Relaxed structures: BaZr0.25Ti0.75O3/Ba0.5Pb0.5SnO3 on BaSnO3(001)

Each layer is strained to the substrate's lattice, and an alloy is one ordered cell. In a superlattice, the layers' middles were held while the interfaces relaxed.

Bulk BaZr0.25Ti0.75O3, strained in its (001) plane, started from a⁻a⁻c⁻ tilts (BaZr0.25Ti0.75O3), relaxed in r2SCAN:
{"group": "P4/mmm", "cell": {"a": 5.842, "c": 7.991}, "sites": [["Ba", "4i", 0, 0.5, 0.2557], ["O", "2g", 0, 0, 0.2599], ["O", "2h", 0.5, 0.5, 0.2531], ["O", "4j", 0.2577, 0.2577, 0], ["O", "4k", 0.2504, 0.2504, 0.5], ["Ti", "1b", 0, 0, 0.5], ["Ti", "1c", 0.5, 0.5, 0], ["Ti", "1d", 0.5, 0.5, 0.5], ["Zr", "1a", 0, 0, 0]]}

Bulk Ba0.5Pb0.5SnO3, strained in its (001) plane, started from a⁻a⁻c⁻ tilts (Ba0.5Pb0.5SnO3), relaxed in r2SCAN:
{"group": "P2/c", "cell": {"a": 5.842, "b": 5.842, "c": 8.149, "beta": 90.0}, "sites": [["Ba", "2f", 0.5, 0.4999, 0.25], ["O", "2e", 0, 0.4482, 0.75], ["O", "2f", 0.5, 0.0392, 0.75], ["O", "4g", 0.2481, 0.2485, 0.0243], ["O", "4g", 0.2484, 0.2487, 0.4757], ["Pb", "2e", 0, 0.0062, 0.25], ["Sn", "2c", 0, 0.5, 0], ["Sn", "2d", 0.5, 0, 0]]}

A superlattice of the two layers (18 Ba, 72 O, 6 Pb, 11 Sn, 10 Ti and 3 Zr atoms), relaxed in r2SCAN:
120
Lattice="5.842 0 0 0 5.842 0 0.0002 0.0015 48.4829" pbc="T T T"
O 1.463 4.348 0.019
O 4.311 4.36 0.019
Sn 0.002 5.826 0.014
O 0.036 0.184 2.032
Pb 0.308 2.796 1.996
O 2.781 2.865 1.982
Ba 2.952 5.822 2.014
O 4.486 4.29 3.983
O 1.556 4.469 4.036
Sn 5.84 0.002 4.08
O 4.283 1.354 4.112
O 1.38 1.554 4.133
Sn 2.952 2.925 4.059
Ba 2.889 0.029 6.128
O 3.144 3.033 6.127
Pb 5.68 3.079 6.112
O 5.757 5.61 6.131
O 1.381 1.54 8.016
Sn 0 0 8.185
O 4.306 1.384 8.186
Sn 2.921 2.921 8.185
O 1.536 4.458 8.184
O 4.461 4.302 8.354
O 0.122 0.239 10.232
Pb 0.136 2.783 10.232
O 2.681 2.8 10.232
Ba 2.948 5.815 10.232
O 4.461 4.302 12.109
Sn 0 0 12.278
O 4.306 1.384 12.277
Sn 2.921 2.921 12.278
O 1.536 4.458 12.279
O 1.381 1.54 12.447
Ba 2.894 0.027 14.324
O 3.161 3.042 14.324
Pb 5.706 3.059 14.324
O 5.72 5.603 14.324
O 1.342 1.582 16.247
O 4.268 1.347 16.349
Sn 2.934 2.926 16.37
O 1.574 4.497 16.386
Sn 5.836 5.839 16.365
O 4.502 4.265 16.508
O 0.054 0.226 18.407
Pb 0.186 2.767 18.41
O 2.732 2.822 18.412
Ba 2.943 5.828 18.424
O 1.442 4.367 20.414
O 4.318 4.443 20.41
Sn 0.006 5.82 20.441
O 1.505 1.422 20.498
O 4.441 1.535 20.529
Sn 2.896 2.928 20.475
O 5.834 0.039 22.469
Pb 5.511 2.775 22.505
O 3.08 2.95 22.546
Ba 2.888 5.823 22.502
O 1.581 1.498 24.538
O 4.406 1.519 24.497
Zr 5.819 5.791 24.507
Ti 2.84 2.9 24.566
O 1.559 4.345 24.553
O 4.384 4.355 24.564
O 2.935 2.935 26.528
Ba 5.818 2.857 26.53
O 0.023 0.072 26.599
Ba 2.93 5.792 26.551
O 1.531 1.539 28.522
O 4.316 1.541 28.521
Ti 2.92 2.738 28.526
O 1.418 4.444 28.51
O 4.447 4.447 28.509
Ti 0.012 5.64 28.504
O 0.006 0.054 30.429
Ba 0.001 2.874 30.484
O 2.923 2.955 30.501
Ba 2.926 5.795 30.485
Zr 0 0.001 32.499
O 1.506 1.506 32.499
O 4.336 1.506 32.499
Ti 2.921 2.922 32.499
O 1.506 4.337 32.499
O 4.336 4.337 32.499
Ba 2.921 0.001 34.542
Ba 0 2.922 34.542
O 2.921 2.922 34.522
O 0 0.001 34.576
Ti 0 0.001 36.495
O 1.463 1.463 36.495
O 4.38 1.463 36.495
Ti 2.921 2.922 36.495
O 1.463 4.38 36.495
O 4.379 4.38 36.495
O 0 0.001 38.414
Ba 2.921 0.001 38.448
Ba 0 2.922 38.448
O 2.921 2.922 38.468
O 1.519 1.516 40.494
O 4.351 1.498 40.502
Ti 2.872 2.919 40.498
O 1.519 4.33 40.496
O 4.352 4.348 40.503
Zr 5.801 5.841 40.503
O 2.944 2.92 42.511
Ba 5.778 2.921 42.529
Ba 2.864 5.842 42.526
O 0.06 0.004 42.586
O 4.447 1.406 44.5
O 1.542 1.528 44.512
Ti 2.739 2.923 44.488
O 1.541 4.315 44.503
O 4.445 4.438 44.493
Ti 5.638 5.842 44.515
O 0.025 5.832 46.444
O 2.953 2.935 46.499
Ba 5.824 2.921 46.504
Ba 2.862 5.839 46.488
O 1.454 1.516 48.467
O 4.311 1.492 48.455
Ti 2.988 2.91 48.46
